Relaxed point defects in La12Mg3Al5BiSe27 (P3)

Each is one defect in a periodic cell, named by the atoms that it adds and removes. Nearby atoms may have rearranged, and its site needn't be the most stable one. Unless it was free, the lattice is the bulk crystal's, which may come from another functional.

One Se vacancy (Al5BiLa12Mg3Se26, charge +2), loosely relaxed in r2SCAN:
47
Lattice="-5.3282 -9.2288 0 -10.6565 0 0 0 0 -13.0649" pbc="T T T"
Se -3.559 -4.461 -13.055
Se -4.974 -0.865 -13.062
Se -7.352 -3.886 -13.021
Se -10.691 -6.138 -12.813
Mg -0.053 -0.021 -12.748
Al -5.281 -3.052 -12.127
La -13.31 -7.113 -11.618
La -9.988 -3.411 -11.64
La -8.6 -8.006 -11.464
Se -5.64 -7.087 -11.058
Se -8.552 -0.833 -11.134
Se -1.683 -1.458 -10.991
Se -11.155 -8.213 -9.692
Se -8.659 -5.267 -9.708
Bi -5.118 -3.106 -9.569
Mg -10.628 -0.034 -9.571
Al -9.792 -6.826 -8.376
La -5.876 -5.727 -8.076
La -7.382 -1.348 -8.125
Se -7.715 -8.17 -7.814
La -2.832 -1.969 -7.829
Se -14.442 -7.978 -7.649
Se -10.465 -1.998 -7.645
Se -10.693 -6.111 -6.337
Se -3.628 -4.439 -6.345
Se -7.439 -3.882 -6.322
Se -5.121 -0.83 -6.258
Al -10.491 -0.062 -6.017
Al -5.375 -3.078 -5.432
La -13.187 -7.047 -4.881
La -8.65 -7.845 -4.774
La -10.146 -3.49 -4.845
Se -1.7 -1.259 -4.672
Se -5.638 -7.134 -4.619
Se -8.632 -0.827 -4.549
Se -12.375 -4.769 -3.165
Se -11.036 -8.283 -3.094
Se -8.626 -5.327 -3.056
Se -5.33 -3.081 -3.076
Mg -5.339 -9.215 -2.899
Al -10.69 -6.121 -2.128
La -5.809 -5.762 -1.673
La -2.796 -2.154 -1.685
La -7.381 -1.327 -1.66
Se -7.373 -8.385 -1.295
Se -14.236 -7.898 -1.285
Se -10.382 -2.175 -1.339

One Se vacancy (Al5BiLa12Mg3Se26), relaxed in r2SCAN:
47
Lattice="-5.3282 -9.2288 0 -10.6565 0 0 0 0 -13.0649" pbc="T T T"
Se -3.551 -4.457 -13.043
Se -7.372 -3.904 -13.044
Se -10.673 -6.169 -12.84
Mg -10.672 -0.031 -12.679
Al -5.304 -3.069 -12.152
La -8.621 -7.945 -11.357
La -13.211 -7.09 -11.409
La -10.076 -3.511 -11.441
Se -5.595 -7.086 -10.989
Se -8.597 -0.873 -11.044
Se -1.738 -1.424 -10.944
Se -11.061 -8.254 -9.665
Se -8.637 -5.374 -9.666
Bi -5.201 -3.123 -9.585
Mg -10.644 -0.042 -9.5
Al -10.97 -5.858 -8.961
La -5.834 -5.766 -8.065
La -7.362 -1.332 -8.115
La -2.759 -2.094 -7.977
Se -14.308 -7.96 -7.655
Se -10.375 -2.1 -7.659
Se -7.266 -8.405 -7.637
Se -10.696 -6.105 -6.461
Se -3.586 -4.455 -6.361
Se -7.385 -3.894 -6.304
Se -5.016 -0.872 -6.322
Al -15.974 -9.228 -6.153
Al -5.321 -3.081 -5.433
La -8.63 -7.827 -4.932
La -13.134 -7.062 -4.937
La -10.183 -3.524 -4.908
Se -5.593 -7.108 -4.557
Se -1.708 -1.282 -4.572
Se -8.687 -0.821 -4.574
Se -10.981 -8.31 -3.157
Se -12.364 -4.799 -3.155
Se -8.621 -5.354 -3.111
Se -5.295 -3.091 -3.073
Mg -10.647 -0.001 -2.879
Al -10.664 -6.155 -2.155
La -2.758 -2.139 -1.66
La -7.399 -1.347 -1.674
La -5.768 -5.786 -1.649
Se -7.334 -8.371 -1.226
Se -14.196 -7.931 -1.19
Se -10.379 -2.187 -1.248
Se -4.988 -0.876 -0.006

One Se vacancy (Al5BiLa12Mg3Se26, charge +1, atomic moments summing to 0.4 μB), loosely relaxed in r2SCAN:
47
Lattice="-5.3282 -9.2288 0 -10.6565 0 0 0 0 -13.0649" pbc="T T T"
Se -3.558 -4.468 -13.033
Se -7.362 -3.896 -13.037
Se -10.686 -6.159 -12.828
Mg -0.031 -0.034 -12.71
Al -5.295 -3.063 -12.135
La -13.268 -7.127 -11.513
La -10.019 -3.459 -11.543
La -8.607 -7.98 -11.423
Se -8.592 -0.859 -11.069
Se -5.622 -7.082 -11.018
Se -1.712 -1.442 -10.963
Se -11.091 -8.265 -9.692
Se -8.63 -5.352 -9.686
Bi -5.174 -3.096 -9.57
Mg -10.648 -0.031 -9.508
Al -10.707 -6.094 -8.801
La -7.391 -1.352 -8.074
La -5.809 -5.754 -8.045
La -2.792 -2.021 -7.903
Se -14.303 -7.963 -7.661
Se -10.409 -2.095 -7.655
Se -7.286 -8.369 -7.633
Se -10.686 -6.116 -6.407
Se -3.579 -4.44 -6.353
Se -7.392 -3.903 -6.298
Se -5.053 -0.842 -6.289
Al -5.323 -9.21 -6.167
Al -5.328 -3.073 -5.435
La -8.616 -7.842 -4.869
La -13.168 -7.067 -4.912
La -10.173 -3.498 -4.874
Se -5.601 -7.101 -4.557
Se -1.715 -1.281 -4.59
Se -8.696 -0.815 -4.588
Se -12.374 -4.794 -3.154
Se -11.002 -8.302 -3.137
Se -8.626 -5.346 -3.086
Se -5.303 -3.09 -3.078
Mg -5.329 -9.227 -2.9
Al -10.677 -6.146 -2.145
La -5.784 -5.777 -1.662
La -2.773 -2.157 -1.671
La -7.387 -1.342 -1.687
Se -10.374 -2.191 -1.286
Se -7.351 -8.381 -1.249
Se -14.211 -7.924 -1.227
Se -4.983 -0.872 -0.003

One Se vacancy (Al5BiLa12Mg3Se26, charge -2), loosely relaxed in r2SCAN:
47
Lattice="-5.3282 -9.2288 0 -10.6565 0 0 0 0 -13.0649" pbc="T T T"
Se -3.627 -4.477 -13.047
Se -7.39 -3.917 -13.001
Se -4.997 -0.86 -12.979
Mg -5.334 -9.198 -12.813
Se -10.661 -6.146 -12.842
Al -5.328 -3.079 -12.089
La -8.566 -7.937 -11.434
La -13.238 -7.03 -11.423
La -10.095 -3.435 -11.444
Se -1.775 -1.401 -11.238
Se -8.509 -0.833 -11.226
Se -5.612 -7.103 -10.976
Se -11.01 -8.293 -9.664
Mg -10.608 -0.179 -9.719
Se -8.563 -5.392 -9.62
Se -12.26 -4.737 -9.632
Bi -5.246 -3.168 -9.519
Al -10.608 -6.158 -8.674
La -7.43 -1.322 -8.185
La -2.618 -2.213 -8.085
La -5.85 -5.868 -7.917
Se -7.249 -8.554 -7.684
Se -14.283 -8.031 -7.662
Al -10.539 -0.801 -7.002
Se -5.013 -0.864 -6.395
Se -10.671 -6.081 -6.303
Se -3.631 -4.433 -6.309
Se -7.465 -3.812 -6.325
Al -5.372 -3.015 -5.433
La -13.248 -7.104 -4.857
La -8.565 -7.892 -4.848
La -10.247 -3.282 -4.731
Se -5.629 -6.933 -4.468
Se -8.593 -0.835 -4.358
Se -1.935 -1.312 -4.308
Mg -5.376 -9.172 -3.053
Se -10.99 -8.306 -3.119
Se -8.664 -5.317 -3.112
Se -12.406 -4.805 -3.109
Se -5.341 -2.998 -3.057
Al -10.68 -6.147 -2.158
La -5.806 -5.716 -1.727
La -2.773 -2.091 -1.564
La -7.435 -1.278 -1.57
Se -7.361 -8.294 -1.253
Se -10.384 -2.187 -1.289
Se -14.231 -7.84 -1.229

One Se vacancy (Al5BiLa12Mg3Se26, charge -1, atomic moments summing to 0.4 μB), loosely relaxed in r2SCAN:
47
Lattice="-5.3282 -9.2288 0 -10.6565 0 0 0 0 -13.0649" pbc="T T T"
Se -3.586 -4.453 -13.058
Se -7.391 -3.892 -13.018
Se -4.991 -0.862 -13.019
Se -10.666 -6.164 -12.86
Mg -5.329 -9.211 -12.766
Al -5.312 -3.072 -12.125
La -10.12 -3.464 -11.482
La -8.575 -7.934 -11.447
La -13.227 -7.037 -11.428
Se -1.747 -1.366 -11.088
Se -8.58 -0.848 -11.101
Se -5.614 -7.043 -11.013
Se -11.01 -8.3 -9.664
Se -8.585 -5.382 -9.645
Se -12.281 -4.736 -9.635
Bi -5.293 -3.123 -9.552
Mg -10.635 -0.025 -9.632
Al -10.622 -6.157 -8.691
La -2.693 -2.206 -8.079
La -7.408 -1.293 -8.116
La -5.861 -5.82 -7.968
Se -7.245 -8.525 -7.699
Se -14.315 -7.997 -7.689
Al -10.566 -0.642 -6.753
Se -4.999 -0.871 -6.382
Se -10.659 -6.096 -6.315
Se -3.637 -4.449 -6.325
Se -7.465 -3.827 -6.327
Al -5.37 -3.036 -5.44
La -8.548 -7.894 -4.861
La -13.246 -7.093 -4.875
La -10.205 -3.368 -4.759
Se -5.62 -6.945 -4.454
Se -1.848 -1.324 -4.427
Se -8.614 -0.837 -4.447
Se -10.985 -8.315 -3.15
Se -8.65 -5.341 -3.106
Se -12.394 -4.808 -3.139
Se -5.339 -3.03 -3.076
Mg -5.349 -9.18 -3.019
Al -10.683 -6.163 -2.171
La -5.791 -5.736 -1.692
La -2.781 -2.109 -1.648
La -7.416 -1.299 -1.627
Se -7.35 -8.338 -1.256
Se -10.388 -2.178 -1.286
Se -14.214 -7.88 -1.213
